Relaxed crystal structures

TaPd2 (Immm), relaxed in PBE:
{"group": "Immm", "cell": {"a": 2.899, "b": 3.868, "c": 8.502}, "sites": [["Ta", "2a", 0, 0, 0], ["Pd", "4i", 0, 0, 0.3352]]}

HfTaRu2 (Fm-3m), no spin, relaxed in PBE:
{"group": "Fm-3m", "cell": {"a": 6.415}, "sites": [["Ta", "4a", 0, 0, 0], ["Hf", "4b", 0.5, 0.5, 0.5], ["Ru", "8c", 0.25, 0.25, 0.25]]}

TiTa2Ru3 (P-3m1), relaxed in PBE:
{"group": "P-3m1", "cell": {"a": 4.446, "c": 5.451}, "sites": [["Ti", "1a", 0, 0, 0], ["Ta", "2d", "1/3", "2/3", 0.3292], ["Ru", "1b", 0, 0, 0.5], ["Ru", "2d", "1/3", "2/3", 0.835]]}

TaPd (P4/nmm), relaxed in PBE:
{"group": "P4/nmm", "origin": 2, "cell": {"a": 3.313, "c": 6.091}, "sites": [["Pd", "2c", 0.25, 0.25, 0.1313], ["Ta", "2c", 0.25, 0.25, 0.6436]]}

HfTaOs2 (Fm-3m), relaxed in PBE:
{"group": "Fm-3m", "cell": {"a": 6.442}, "sites": [["Ta", "4a", 0, 0, 0], ["Hf", "4b", 0.5, 0.5, 0.5], ["Os", "8c", 0.25, 0.25, 0.25]]}

Ti3Ta5Ru8 (Pm-3m), relaxed in PBE:
{"group": "Pm-3m", "cell": {"a": 6.28}, "sites": [["Ta", "1a", 0, 0, 0], ["Ta", "1b", 0.5, 0.5, 0.5], ["Ti", "3c", 0, 0.5, 0.5], ["Ta", "3d", 0.5, 0, 0], ["Ru", "8g", 0.2522, 0.2522, 0.2522]]}

Ti2Ta3Ru5 (R-3m), relaxed in PBE:
{"group": "R-3m", "cell": {"a": 4.439, "c": 27.176}, "sites": [["Ta", "3a", 0, 0, 0], ["Ta", "6c", 0, 0, 0.201], ["Ti", "6c", 0, 0, 0.3998], ["Ru", "6c", 0, 0, 0.0994], ["Ru", "6c", 0, 0, 0.3002], ["Ru", "3b", 0, 0, 0.5]]}

Ti3Ta4Ru7 (R-3m), relaxed in PBE:
{"group": "R-3m", "cell": {"a": 4.434, "c": 38.022}, "sites": [["Ti", "3a", 0, 0, 0], ["Ta", "6c", 0, 0, 0.1421], ["Ta", "6c", 0, 0, 0.286], ["Ti", "6c", 0, 0, 0.4282], ["Ru", "6c", 0, 0, 0.0712], ["Ru", "6c", 0, 0, 0.2148], ["Ru", "6c", 0, 0, 0.3571], ["Ru", "3b", 0, 0, 0.5]]}

ZrTaRu2 (Fm-3m), no spin, relaxed in PBE:
{"group": "Fm-3m", "cell": {"a": 6.435}, "sites": [["Ta", "4a", 0, 0, 0], ["Zr", "4b", 0.5, 0.5, 0.5], ["Ru", "8c", 0.25, 0.25, 0.25]]}

Ti4Ta5Ru9 (P-3m1), relaxed in PBE:
{"group": "P-3m1", "cell": {"a": 4.432, "c": 16.295}, "sites": [["Ta", "1a", 0, 0, 0], ["Ti", "2d", "1/3", "2/3", 0.1106], ["Ta", "2d", "1/3", "2/3", 0.7787], ["Ti", "2c", 0, 0, 0.3326], ["Ta", "2d", "1/3", "2/3", 0.4428], ["Ru", "2c", 0, 0, 0.1662], ["Ru", "1b", 0, 0, 0.5], ["Ru", "2d", "1/3", "2/3", 0.2769], ["Ru", "2d", "1/3", "2/3", 0.6125], ["Ru", "2d", "1/3", "2/3", 0.9446]]}
